Relaxed structures from a DFT study of the etch step (*O)3SiF + F(g) → (*O)2SiF2 + *O• (F• breaking the Si-O back bond, from the Si side) on α-cristobalite SiO2(101) with 4.9 F per nm²

They can include metastable forms and reference structures, such as a clean host or a free molecule. Learned potentials proposed many of the starting structures, and made any amorphous part.

A slab (F9H8O56Si32, net moment 1 μB), relaxed in r2SCAN+rVV10 with the first 40 atoms held:
105
Lattice="12.8567 0 0 -2.0524 12.6918 0 0 0 22.5" pbc="T T F"
H 7.08 2.814 6
H 3.353 5.987 6
H -0.375 9.16 6
H 8.755 12.333 6
H 1.73 0.184 6.474
H 10.859 3.357 6.474
H 7.132 6.53 6.474
H 3.405 9.703 6.474
O 5.86 1.102 7.332
O 2.133 4.275 7.332
O 11.262 7.448 7.332
O 7.535 10.621 7.332
Si 6.589 2.542 7.355
Si 2.862 5.715 7.355
Si -0.866 8.888 7.355
Si 8.264 12.061 7.355
Si 2.254 0.295 7.843
O 9.267 0.518 7.774
Si 11.383 3.467 7.843
O 5.539 3.691 7.774
Si 7.656 6.64 7.843
O 1.812 6.864 7.774
Si 3.929 9.813 7.843
O 10.941 10.037 7.774
O 0 2.816 7.898
O 9.129 5.989 7.898
O 5.402 9.162 7.898
O 1.675 12.335 7.898
Si 5.232 0.017 8.345
O 2.383 1.84 8.29
Si 1.505 3.19 8.345
O 11.512 5.013 8.29
Si 10.634 6.363 8.345
O 7.785 8.186 8.29
Si 6.907 9.536 8.345
O 4.058 11.358 8.29
O 7.806 2.577 8.414
O 4.078 5.75 8.414
O 0.351 8.923 8.414
O 9.481 12.096 8.414
Si 5.379 4.891 8.849
Si 1.649 8.064 8.845
Si 10.778 11.238 8.844
Si 9.103 1.722 8.85
O 10.412 2.667 8.863
O 6.675 5.852 8.86
O 2.953 9.019 8.866
O -0.774 12.192 8.866
O 5.247 0.632 9.84
O 1.533 3.811 9.837
O 10.682 7.031 9.821
O 6.926 10.157 9.838
O 8.892 1.136 10.339
O 5.198 4.29 10.337
O 1.434 7.467 10.326
O 10.572 10.639 10.326
O 9.349 5.307 10.989
O 0.157 2.095 11.249
Si 4.67 0.342 11.319
Si 0.92 3.52 11.301
Si 10.084 6.744 11.299
O 5.631 8.375 11.253
Si 6.331 9.83 11.301
O 1.858 11.605 11.3
O 3.636 1.507 11.73
O -0.113 4.691 11.695
O 9.039 7.885 11.739
O 5.221 10.931 11.704
Si 9.47 1.179 11.845
Si 2.016 7.609 11.828
Si -1.703 10.8 11.826
O 10.957 0.562 11.879
Si 5.721 4.431 11.859
O 3.486 6.949 11.912
O -0.246 10.115 11.93
O 7.159 3.724 12.034
O -1.533 12.357 12.223
Si 12.458 0.984 12.275
O 5.88 5.977 12.287
Si 5.004 7.321 12.299
O 2.157 9.161 12.252
Si 1.269 10.499 12.315
O 5.881 0.346 12.388
O 9.533 2.686 12.438
O 2.088 3.503 12.41
O 11.261 6.723 12.395
O 7.517 9.894 12.395
O 8.498 0.315 12.792
Si 3.421 2.695 12.804
O 4.672 3.698 12.836
Si -0.281 5.874 12.779
O 1.014 6.83 12.816
Si 8.851 9.088 12.803
O 10.131 10.062 12.826
Si 5.101 12.131 12.779
Si 8.387 3.622 13.059
F 8.985 5.044 13.395
F 12.501 1.584 13.727
F 5.059 7.962 13.734
F 1.333 11.089 13.77
F 3.242 2.084 14.234
F -0.47 5.267 14.21
F 8.669 8.499 14.242
F 4.886 11.542 14.213
F 7.882 3.036 14.424

A slab (F9H8O56Si32, net moment 1 μB), relaxed in r2SCAN+rVV10 with the first 40 atoms held:
105
Lattice="12.8567 0 0 -2.0524 12.6918 0 0 0 22.5" pbc="T T F"
H 7.08 2.814 6
H 3.353 5.987 6
H -0.375 9.16 6
H 8.755 12.333 6
H 1.73 0.184 6.474
H 10.859 3.357 6.474
H 7.132 6.53 6.474
H 3.405 9.703 6.474
O 5.86 1.102 7.332
O 2.133 4.275 7.332
O 11.262 7.448 7.332
O 7.535 10.621 7.332
Si 6.589 2.542 7.355
Si 2.862 5.715 7.355
Si -0.866 8.888 7.355
Si 8.264 12.061 7.355
Si 2.254 0.295 7.843
O 9.267 0.518 7.774
Si 11.383 3.467 7.843
O 5.539 3.691 7.774
Si 7.656 6.64 7.843
O 1.812 6.864 7.774
Si 3.929 9.813 7.843
O 10.941 10.037 7.774
O 0 2.816 7.898
O 9.129 5.989 7.898
O 5.402 9.162 7.898
O 1.675 12.335 7.898
Si 5.232 0.017 8.345
O 2.383 1.84 8.29
Si 1.505 3.19 8.345
O 11.512 5.013 8.29
Si 10.634 6.363 8.345
O 7.785 8.186 8.29
Si 6.907 9.536 8.345
O 4.058 11.358 8.29
O 7.806 2.577 8.414
O 4.078 5.75 8.414
O 0.351 8.923 8.414
O 9.481 12.096 8.414
Si 9.103 1.719 8.842
Si 5.377 4.892 8.844
Si 1.649 8.065 8.846
Si 10.78 11.239 8.844
O 10.407 2.674 8.866
O 6.68 5.848 8.866
O 2.954 9.018 8.865
O -0.773 12.193 8.865
O 5.274 0.64 9.836
O 1.523 3.814 9.836
O 10.646 6.977 9.841
O 6.961 10.151 9.839
O 8.893 1.117 10.319
O 5.169 4.3 10.327
O 1.444 7.476 10.332
O 10.587 10.646 10.33
Si 4.704 0.433 11.329
O 0.173 2.127 11.309
Si 0.935 3.553 11.315
O 9.341 5.271 11.342
Si 10.079 6.711 11.329
O 5.605 8.458 11.337
Si 6.38 9.877 11.318
O 1.973 11.666 11.413
O 3.589 1.571 11.633
O -0.1 4.728 11.703
O 9.038 7.88 11.726
O 5.18 10.942 11.696
Si 9.477 1.248 11.816
Si 5.753 4.451 11.826
Si 2.035 7.633 11.829
Si -1.663 10.814 11.821
O 10.948 0.597 11.901
O 7.22 3.786 11.912
O 3.5 6.96 11.913
O -0.179 10.187 11.894
O 5.905 6.006 12.242
O 2.196 9.183 12.244
O -1.546 12.371 12.235
Si 12.453 1.001 12.307
O 9.597 2.799 12.258
Si 8.73 4.153 12.331
Si 5.005 7.333 12.334
O 5.863 0.652 12.417
O 2.127 3.585 12.403
O 11.287 6.763 12.397
O 7.588 9.95 12.376
Si 1.328 10.532 12.352
O 8.491 0.411 12.781
Si 3.447 2.731 12.752
O 4.739 3.687 12.814
Si -0.258 5.915 12.789
O 1.037 6.867 12.832
Si 8.895 9.095 12.784
O 10.207 10.024 12.819
Si 7.044 0.506 13.482
F 12.49 1.573 13.77
F 8.781 4.719 13.795
F 5.055 7.896 13.798
F 1.335 11.045 13.836
F 3.277 2.076 14.166
F -0.453 5.302 14.216
F 8.684 8.514 14.223
F 7.034 1.801 14.374
F 4.775 11.968 14.419

A slab (F9H8O56Si32, net moment 1 μB), relaxed in r2SCAN+rVV10 with the first 40 atoms held:
105
Lattice="12.8567 0 0 -2.0524 12.6918 0 0 0 22.5" pbc="T T F"
H 7.08 2.814 6
H 3.353 5.987 6
H -0.375 9.16 6
H 8.755 12.333 6
H 1.73 0.184 6.474
H 10.859 3.357 6.474
H 7.132 6.53 6.474
H 3.405 9.703 6.474
O 5.86 1.102 7.332
O 2.133 4.275 7.332
O 11.262 7.448 7.332
O 7.535 10.621 7.332
Si 6.589 2.542 7.355
Si 2.862 5.715 7.355
Si -0.866 8.888 7.355
Si 8.264 12.061 7.355
Si 2.254 0.295 7.843
O 9.267 0.518 7.774
Si 11.383 3.467 7.843
O 5.539 3.691 7.774
Si 7.656 6.64 7.843
O 1.812 6.864 7.774
Si 3.929 9.813 7.843
O 10.941 10.037 7.774
O 0 2.816 7.898
O 9.129 5.989 7.898
O 5.402 9.162 7.898
O 1.675 12.335 7.898
Si 5.232 0.017 8.345
O 2.383 1.84 8.29
Si 1.505 3.19 8.345
O 11.512 5.013 8.29
Si 10.634 6.363 8.345
O 7.785 8.186 8.29
Si 6.907 9.536 8.345
O 4.058 11.358 8.29
O 7.806 2.577 8.414
O 4.078 5.75 8.414
O 0.351 8.923 8.414
O 9.481 12.096 8.414
Si 9.105 1.723 8.833
Si 5.376 4.893 8.846
Si 1.649 8.066 8.85
Si 10.776 11.237 8.845
O 10.408 2.674 8.866
O 6.682 5.844 8.864
O 2.953 9.021 8.864
O -0.774 12.191 8.865
O 5.297 0.639 9.84
O 10.678 6.992 9.831
O 6.956 10.172 9.824
O 1.507 3.767 9.855
O 8.903 1.123 10.318
O 5.167 4.307 10.333
O 1.448 7.489 10.341
O 10.547 10.655 10.329
O 0.079 2.099 11.329
Si 0.912 3.492 11.33
O 9.328 5.302 11.288
Si 10.108 6.718 11.314
O 5.674 8.492 11.342
Si 6.434 9.921 11.331
Si 4.807 0.402 11.355
O 2.043 11.654 11.446
O 3.75 1.551 11.748
O -0.089 4.689 11.727
O 9.071 7.875 11.724
O 5.434 11.098 11.743
Si 9.428 1.332 11.819
Si 5.746 4.491 11.833
Si 2.046 7.639 11.839
O -0.159 10.244 11.774
Si -1.664 10.81 11.804
O 7.21 3.814 11.928
O 3.532 7.013 11.893
O 10.839 0.596 12.058
O 9.621 2.879 12.209
O 5.922 6.042 12.231
Si 8.723 4.212 12.303
Si 5.04 7.386 12.32
O 2.152 9.178 12.302
O -1.623 12.362 12.254
O 6.057 0.497 12.412
Si 12.386 0.99 12.366
O 2.114 3.469 12.404
O 11.313 6.735 12.387
O 7.675 9.954 12.361
Si 1.315 10.545 12.363
O 8.248 0.696 12.781
Si 3.487 2.736 12.813
O 4.722 3.765 12.84
Si -0.236 5.89 12.796
O 1.073 6.82 12.828
Si 8.946 9.077 12.795
O 10.286 9.968 12.832
Si 5.076 12.022 13.035
F 3.845 11.237 13.731
F 12.488 1.575 13.819
F 8.8 4.784 13.764
F 5.075 7.93 13.792
F 1.142 11.067 13.831
F 3.328 2.136 14.249
F -0.44 5.298 14.231
F 8.723 8.488 14.228
F 6.063 11.697 14.268

A slab (F9H8O56Si32, net moment 1 μB), relaxed in r2SCAN+rVV10 with the first 40 atoms held:
105
Lattice="12.8567 0 0 -2.0524 12.6918 0 0 0 22.5" pbc="T T F"
H 7.08 2.814 6
H 3.353 5.987 6
H -0.375 9.16 6
H 8.755 12.333 6
H 1.73 0.184 6.474
H 10.859 3.357 6.474
H 7.132 6.53 6.474
H 3.405 9.703 6.474
O 5.86 1.102 7.332
O 2.133 4.275 7.332
O 11.262 7.448 7.332
O 7.535 10.621 7.332
Si 6.589 2.542 7.355
Si 2.862 5.715 7.355
Si -0.866 8.888 7.355
Si 8.264 12.061 7.355
Si 2.254 0.295 7.843
O 9.267 0.518 7.774
Si 11.383 3.467 7.843
O 5.539 3.691 7.774
Si 7.656 6.64 7.843
O 1.812 6.864 7.774
Si 3.929 9.813 7.843
O 10.941 10.037 7.774
O 0 2.816 7.898
O 9.129 5.989 7.898
O 5.402 9.162 7.898
O 1.675 12.335 7.898
Si 5.232 0.017 8.345
O 2.383 1.84 8.29
Si 1.505 3.19 8.345
O 11.512 5.013 8.29
Si 10.634 6.363 8.345
O 7.785 8.186 8.29
Si 6.907 9.536 8.345
O 4.058 11.358 8.29
O 7.806 2.577 8.414
O 4.078 5.75 8.414
O 0.351 8.923 8.414
O 9.481 12.096 8.414
Si 9.104 1.718 8.846
Si 5.376 4.891 8.846
Si 1.649 8.064 8.845
Si 10.779 11.237 8.845
O 10.407 2.673 8.865
O 6.68 5.847 8.865
O 2.953 9.02 8.865
O -0.774 12.193 8.865
O 5.249 0.657 9.826
O 1.541 3.821 9.833
O 10.668 6.992 9.833
O 6.935 10.167 9.834
O 8.905 1.124 10.333
O 5.179 4.296 10.332
O 1.451 7.47 10.331
O 10.578 10.643 10.33
Si 4.716 0.378 11.322
O 0.259 2.106 11.319
Si 0.994 3.544 11.325
O 9.378 5.278 11.317
Si 10.12 6.714 11.323
O 5.654 8.451 11.322
Si 6.395 9.886 11.328
O 1.939 11.628 11.334
O -0.054 4.698 11.736
O 9.075 7.87 11.737
Si 9.528 1.277 11.818
O 3.667 1.523 11.753
Si 5.794 4.447 11.821
Si 2.066 7.621 11.82
Si -1.657 10.793 11.816
O 5.35 11.038 11.758
O 10.999 0.619 11.876
O 7.265 3.787 11.885
O 3.537 6.96 11.883
O -0.184 10.137 11.871
O 9.668 2.83 12.236
O 5.938 6.001 12.237
O 2.213 9.174 12.236
O -1.512 12.346 12.235
O 5.961 0.438 12.342
Si 12.506 0.989 12.305
Si 8.771 4.163 12.307
Si 5.044 7.334 12.308
Si 1.319 10.508 12.311
O 2.209 3.587 12.385
O 11.335 6.753 12.383
O 7.616 9.928 12.382
O 8.557 0.496 12.839
Si 3.509 2.736 12.808
O 4.814 3.675 12.837
Si -0.217 5.904 12.798
O 1.085 6.847 12.833
Si 8.918 9.077 12.798
O 10.223 10.017 12.832
Si 5.188 12.27 12.787
F 12.535 1.553 13.772
F 8.806 4.73 13.772
F 5.076 7.899 13.774
F 1.339 11.063 13.78
F -0.426 5.318 14.234
F 8.708 8.494 14.235
F 4.942 11.705 14.238
F 3.294 2.165 14.25
F 5.464 0.524 15.201

A slab (F9H8O56Si32, net moment 1 μB), relaxed in r2SCAN+rVV10 with the first 40 atoms held:
105
Lattice="12.8567 0 0 -2.0524 12.6918 0 0 0 22.5" pbc="T T F"
H 7.08 2.814 6
H 3.353 5.987 6
H -0.375 9.16 6
H 8.755 12.333 6
H 1.73 0.184 6.474
H 10.859 3.357 6.474
H 7.132 6.53 6.474
H 3.405 9.703 6.474
O 5.86 1.102 7.332
O 2.133 4.275 7.332
O 11.262 7.448 7.332
O 7.535 10.621 7.332
Si 6.589 2.542 7.355
Si 2.862 5.715 7.355
Si -0.866 8.888 7.355
Si 8.264 12.061 7.355
Si 2.254 0.294 7.843
O 9.266 0.518 7.774
Si 11.383 3.467 7.843
O 5.539 3.691 7.774
Si 7.656 6.64 7.843
O 1.812 6.864 7.774
Si 3.929 9.813 7.843
O 10.942 10.037 7.774
O 0 2.816 7.898
O 9.129 5.989 7.898
O 5.402 9.162 7.898
O 1.675 12.335 7.898
Si 5.232 0.017 8.345
O 2.383 1.84 8.29
Si 1.505 3.19 8.345
O 11.512 5.013 8.29
Si 10.634 6.363 8.345
O 7.785 8.186 8.29
Si 6.907 9.536 8.345
O 4.058 11.358 8.29
O 7.806 2.577 8.414
O 4.078 5.75 8.414
O 0.351 8.923 8.414
O 9.48 12.096 8.414
Si 5.377 4.892 8.846
Si 1.65 8.065 8.846
Si 10.78 11.239 8.846
Si 9.101 1.716 8.851
O 10.406 2.671 8.864
O 6.678 5.85 8.865
O 2.955 9.017 8.864
O -0.773 12.193 8.865
O 5.27 0.648 9.832
O 1.523 3.825 9.831
O 10.645 7.005 9.83
O 6.975 10.134 9.844
O 8.89 1.123 10.335
O 5.178 4.301 10.332
O 1.448 7.482 10.335
O 10.588 10.654 10.336
Si 4.687 0.445 11.32
O 0.127 2.18 11.304
Si 0.918 3.589 11.307
O 9.239 5.392 11.324
Si 10.05 6.79 11.314
Si 6.365 9.905 11.318
O 5.611 8.486 11.423
O 5.286 11.148 11.367
O 1.935 11.686 11.393
O 3.583 1.593 11.622
O -0.1 4.784 11.677
O 9.047 8 11.691
Si 9.468 1.343 11.829
Si 5.744 4.457 11.839
Si 2.024 7.657 11.837
Si -1.684 10.863 11.831
O 3.488 6.986 11.943
O -0.21 10.217 11.945
O 10.918 0.647 11.956
O 7.212 3.796 11.956
O 9.659 2.922 12.135
O 2.178 9.213 12.236
O -1.556 12.428 12.203
Si 12.435 1.051 12.314
Si 8.728 4.222 12.304
O 5.888 6.012 12.253
O 5.844 0.642 12.416
O 2.109 3.603 12.397
O 11.251 6.794 12.391
Si 4.996 7.341 12.377
O 7.536 10.013 12.417
Si 1.311 10.56 12.355
Si 3.426 2.744 12.748
O 4.722 3.696 12.82
Si -0.284 5.954 12.775
O 1.005 6.913 12.836
Si 8.866 9.172 12.791
O 10.16 10.125 12.844
O 8.473 0.684 12.899
Si 7.021 0.282 13.436
F 12.519 1.614 13.779
F 8.821 4.741 13.784
F 1.366 11.086 13.835
F 4.93 11.44 13.807
F 5.034 7.859 13.858
F 3.243 2.081 14.156
F -0.482 5.323 14.194
F 8.672 8.539 14.211
F 6.763 1.071 14.764
